Relaxed crystal structures

CuTaNbS4 (P3m1), relaxed in r2SCAN+rVV10:
{"group": "P3m1", "cell": {"a": 3.358, "c": 12.668}, "sites": [["Cu", "1a", 0, 0, 0], ["Ta", "1b", "1/3", "2/3", 0.2951], ["Nb", "1a", 0, 0, 0.7744], ["S", "1a", 0, 0, 0.1723], ["S", "1a", 0, 0, 0.4139], ["S", "1b", "1/3", "2/3", 0.6543], ["S", "1b", "1/3", "2/3", 0.9015]]}

CuNb3S6 (P6322), relaxed in r2SCAN+rVV10:
{"group": "P6_322", "cell": {"a": 5.804, "c": 12.049}, "sites": [["Cu", "2c", "1/3", "2/3", 0.25], ["Nb", "2a", 0, 0, 0], ["Nb", "4f", "1/3", "2/3", 0.9991], ["S", "12i", 0.3335, 0.0042, 0.3711]]}

CuNb3S6 (Cmc21), no spin, relaxed in r2SCAN+rVV10:
{"group": "Cmc2_1", "cell": {"a": 10.061, "b": 5.807, "c": 12.828}, "sites": [["Cu", "4a", 0, 0.3347, 0.463], ["Nb", "4a", 0, 0.3264, 0.25], ["Nb", "8b", 0.3309, 0.3344, 0.2509], ["S", "4a", 0, 0.6709, 0.3698], ["S", "8b", 0.3302, 0.6623, 0.3733], ["S", "4a", 0, 0.6648, 0.1319], ["S", "8b", 0.3334, 0.6651, 0.1292]]}

CuZr2NbS6 (P312), relaxed in r2SCAN+rVV10:
{"group": "P312", "cell": {"a": 6.11, "c": 5.915}, "sites": [["Nb", "1a", 0, 0, 0], ["Zr", "1c", "1/3", "2/3", 0], ["Zr", "1e", "2/3", "1/3", 0], ["Cu", "1d", "1/3", "2/3", 0.5], ["S", "6l", 0.3271, 0.001, 0.2588]]}

CuZr3S6 (P-31m), no spin, relaxed in r2SCAN+rVV10:
{"group": "P-31m", "cell": {"a": 6.242, "c": 5.904}, "sites": [["Cu", "1a", 0, 0, 0], ["Zr", "1b", 0, 0, 0.5], ["Zr", "2d", "1/3", "2/3", 0.5], ["S", "6k", 0.3329, 0, 0.2429]]}

LiCuNb2S4 (Pmma), relaxed in r2SCAN+rVV10:
{"group": "Pmma", "cell": {"a": 12.496, "b": 3.376, "c": 5.835}, "sites": [["Cu", "2a", 0, 0, 0], ["Li", "2d", 0, 0.5, 0.5], ["Nb", "2e", 0.25, 0, -0.0016], ["Nb", "2f", 0.25, 0.5, 0.4998], ["S", "4i", 0.1244, 0, 0.3335], ["S", "4j", 0.1238, 0.5, 0.8319]]}

CuNb2S4 (Pnnm), relaxed in r2SCAN+rVV10:
{"group": "Pnnm", "cell": {"a": 5.81, "b": 12.075, "c": 3.376}, "sites": [["Cu", "2a", 0, 0, 0], ["Nb", "4g", -0.0084, 0.2503, 0], ["S", "4g", 0.3305, 0.1223, 0], ["S", "4g", 0.3215, 0.3792, 0]]}

CuZrNb2S6 (P63/mcm), no spin, relaxed in r2SCAN+rVV10:
{"group": "P6_3/mcm", "cell": {"a": 5.879, "c": 12.044}, "sites": [["Cu", "2b", 0, 0, 0], ["Zr", "2a", 0, 0, 0.25], ["Nb", "4c", "1/3", "2/3", 0.25], ["S", "12k", 0.3443, 0, 0.1192]]}

Cu3Nb4S8 (P2/m), relaxed in r2SCAN+rVV10:
{"group": "P2/m", "cell": {"a": 5.867, "b": 3.401, "c": 12.08, "beta": 89.6}, "sites": [["Cu", "1a", 0, 0, 0], ["Cu", "1e", 0.5, 0.5, 0], ["Cu", "1c", 0, 0, 0.5], ["Nb", "2m", -0.0012, 0, 0.2524], ["Nb", "2n", 0.4942, 0.5, 0.2523], ["S", "2m", 0.3314, 0, 0.1222], ["S", "2m", 0.3334, 0, 0.3791], ["S", "2n", 0.8325, 0.5, 0.1242], ["S", "2n", 0.8244, 0.5, 0.3792]]}

Li2Cu2Nb5S10 (Cm), no spin, relaxed in r2SCAN+rVV10:
{"group": "Cm", "cell": {"a": 29.153, "b": 3.372, "c": 7.664, "beta": 119.23}, "sites": [["Nb", "2a", 0, 0, 0], ["Nb", "2a", 0.2042, 0, 0.0285], ["Nb", "2a", 0.3997, 0, -0.009], ["Nb", "2a", 0.6026, 0, 0.021], ["Nb", "2a", 0.8016, 0, 0.006], ["S", "2a", 0.0959, 0, 0.2416], ["S", "2a", 0.3009, 0, 0.2445], ["S", "2a", 0.496, 0, 0.2313], ["S", "2a", 0.6999, 0, 0.2588], ["S", "2a", 0.8965, 0, 0.2244], ["S", "2a", 0.0415, 0, 0.7857], ["S", "2a", 0.2355, 0, 0.7767], ["S", "2a", 0.4393, 0, 0.7621], ["S", "2a", 0.6403, 0, 0.7966], ["S", "2a", 0.835, 0, 0.7532], ["Li", "2a", 0.1398, 0, 0.5818], ["Cu", "2a", 0.3502, 0, 0.5726], ["Cu", "2a", 0.7442, 0, 0.5865], ["Li", "2a", 0.9882, 0, 0.4405]]}

CuNb2S4 (Pmc21), relaxed in r2SCAN+rVV10:
{"group": "Pmc2_1", "cell": {"a": 3.366, "b": 5.811, "c": 12.918}, "sites": [["Cu", "2a", 0, 0.3412, 0.463], ["Nb", "2a", 0, 0.3269, 0.2487], ["Nb", "2b", 0.5, 0.8382, 0.2498], ["S", "2a", 0, 0.6701, 0.3679], ["S", "2a", 0, 0.666, 0.131], ["S", "2b", 0.5, 0.1609, 0.3728], ["S", "2b", 0.5, 0.1667, 0.1285]]}

CuTa2NbS6 (P6322), no spin, relaxed in r2SCAN+rVV10:
{"group": "P6_322", "cell": {"a": 5.785, "c": 12.113}, "sites": [["Cu", "2c", "1/3", "2/3", 0.25], ["Nb", "2a", 0, 0, 0], ["Ta", "4f", "1/3", "2/3", 0.9993], ["S", "12i", 0.3352, 0.0042, 0.3718]]}
